Relaxed structures: Fm-3m NaCl(110) on R-3m KHoS2(10-14)

3 cells of NaCl(110) on 2 of KHoS2(10-14), with [1-10] along [1-210]; the film is strained by +3.5% and +1.9% in the plane and −1.6% along its normal. The learned potential PET-MAD placed the film on the substrate, for up to three pairs of terminations. DFT then relaxed up to 6 Å on each side of the interface, with the rest of the substrate held and the rest of the film rigid, and the same atoms of each slab alone.

The interface (30 Cl, 14 Ho, 14 K, 30 Na and 28 S atoms), relaxed in r2SCAN+rVV10:
116
Lattice="3.9996 0 0 0 17.2291 0 0 0 51.2" pbc="T T F"
K 0.006 6.004 6.573
S 2.002 8.479 6.569
K 0.006 14.619 6.573
S 2.002 17.094 6.569
S 2.002 3.525 6.923
S 2.002 12.139 6.923
Ho 0 1.606 6.956
Ho 0 10.221 6.956
S 0.001 1.724 9.604
S 0.001 10.339 9.604
Ho 1.999 3.644 9.673
K 2.002 7.886 9.675
Ho 1.999 12.259 9.673
K 2.002 16.501 9.675
S 0 5.494 9.852
S 0 14.109 9.852
S 2 3.63 12.452
S 2 12.245 12.452
K 0 1.187 12.636
Ho 0 5.494 12.636
K 0 9.801 12.636
Ho 0 14.109 12.636
S 2 7.358 12.82
S 2 15.973 12.82
S 0 5.487 15.376
S 0 14.101 15.376
K 2 3.044 15.56
Ho 2 7.351 15.56
K 2 11.658 15.56
Ho 2 15.966 15.56
S 0 0.601 15.744
S 0 9.215 15.744
S 2 7.344 18.3
S 2 15.958 18.3
Ho 0 0.593 18.484
K 0 4.901 18.484
Ho 0 9.208 18.484
K 0 13.515 18.484
S 2 2.458 18.668
S 2 11.072 18.668
S 3.993 9.208 21.198
S 3.991 0.615 21.254
Ho 1.99 2.47 21.428
K 1.992 6.814 21.434
Ho 1.993 11.084 21.381
K 1.992 15.369 21.511
S 3.987 4.354 21.606
S 3.99 12.956 21.587
S 1.985 11.01 24.033
S 1.977 2.552 24.188
Ho 3.978 4.455 24.302
K 0.003 8.77 24.291
Ho 3.985 12.821 24.315
K 3.99 17.172 24.38
S 1.975 6.292 24.64
S 1.979 14.632 24.771
Na 1.906 2.17 26.939
Cl 3.902 11.922 26.931
Na 3.597 6.919 26.988
Cl 3.906 4.253 27.079
Na 3.783 14.677 27.176
Cl 3.849 0.185 27.357
Cl 1.637 7.785 28.677
Na 1.868 11.525 28.781
Cl 1.807 14.28 29.13
Na 1.741 5.044 29.228
Na 1.815 17.009 29.306
Cl 1.811 2.449 29.522
Na 3.776 8.231 30.926
Cl 3.807 11.092 30.854
Cl 3.757 5.422 31.071
Na 3.8 14.035 31.071
Na 3.801 2.452 31.222
Cl 3.801 16.833 31.189
Cl 1.791 2.501 33.032
Na 1.791 5.372 33.032
Cl 1.791 8.244 33.032
Na 1.791 11.115 33.032
Cl 1.791 13.987 33.032
Na 1.791 16.858 33.032
Na 3.791 2.501 34.963
Cl 3.791 5.372 34.963
Na 3.791 8.244 34.963
Cl 3.791 11.115 34.963
Na 3.791 13.987 34.963
Cl 3.791 16.858 34.963
Cl 1.791 2.501 36.894
Na 1.791 5.372 36.894
Cl 1.791 8.244 36.894
Na 1.791 11.115 36.894
Cl 1.791 13.987 36.894
Na 1.791 16.858 36.894
Na 3.791 2.501 38.825
Cl 3.791 5.372 38.825
Na 3.791 8.244 38.825
Cl 3.791 11.115 38.825
Na 3.791 13.987 38.825
Cl 3.791 16.858 38.825
Na 1.788 5.373 40.725
Na 1.788 11.116 40.725
Na 1.788 16.859 40.725
Cl 1.791 2.501 40.769
Cl 1.791 8.244 40.769
Cl 1.791 13.987 40.769
Cl 3.79 5.372 42.678
Cl 3.79 11.115 42.678
Cl 3.79 16.858 42.678
Na 3.796 2.505 42.764
Na 3.796 8.248 42.764
Na 3.796 13.991 42.764
Na 1.788 5.378 44.441
Na 1.788 11.121 44.441
Na 1.788 16.864 44.441
Cl 1.795 2.5 44.626
Cl 1.795 8.243 44.626
Cl 1.795 13.986 44.626

The strained slab of Fm-3m NaCl(110) alone (30 Cl and 30 Na atoms), relaxed in r2SCAN+rVV10:
60
Lattice="3.9996 0 0 0 17.2291 0 0 0 30.72" pbc="T T F"
Cl 3.786 5.393 6.663
Cl 3.786 11.136 6.663
Cl 3.786 16.879 6.663
Na 3.781 2.526 6.846
Na 3.781 8.268 6.846
Na 3.781 14.011 6.846
Na 1.786 5.395 8.525
Na 1.786 11.138 8.525
Na 1.786 16.881 8.525
Cl 1.783 2.523 8.611
Cl 1.783 8.266 8.611
Cl 1.783 14.009 8.611
Cl 3.784 5.394 10.521
Cl 3.784 11.138 10.521
Cl 3.784 16.881 10.521
Na 3.783 2.523 10.56
Na 3.783 8.266 10.56
Na 3.783 14.009 10.56
Cl 1.784 2.524 12.463
Na 1.784 5.395 12.463
Cl 1.784 8.267 12.463
Na 1.784 11.138 12.463
Cl 1.784 14.01 12.463
Na 1.784 16.881 12.463
Na 3.784 2.524 14.394
Cl 3.784 5.395 14.394
Na 3.784 8.267 14.394
Cl 3.784 11.138 14.394
Na 3.784 14.01 14.394
Cl 3.784 16.881 14.394
Cl 1.784 2.524 16.325
Na 1.784 5.395 16.325
Cl 1.784 8.267 16.325
Na 1.784 11.138 16.325
Cl 1.784 14.01 16.325
Na 1.784 16.881 16.325
Na 3.784 2.524 18.256
Cl 3.784 5.395 18.256
Na 3.784 8.267 18.256
Cl 3.784 11.138 18.256
Na 3.784 14.01 18.256
Cl 3.784 16.881 18.256
Cl 1.784 2.524 20.2
Na 1.782 5.396 20.156
Cl 1.784 8.267 20.2
Na 1.782 11.139 20.156
Cl 1.784 14.01 20.2
Na 1.782 16.882 20.156
Cl 3.784 5.395 22.109
Cl 3.784 11.138 22.109
Cl 3.784 16.881 22.109
Na 3.79 2.528 22.195
Na 3.79 8.271 22.195
Na 3.79 14.014 22.195
Na 1.782 5.401 23.872
Na 1.782 11.144 23.872
Na 1.782 16.887 23.872
Cl 1.789 2.523 24.057
Cl 1.789 8.266 24.057
Cl 1.789 14.009 24.057
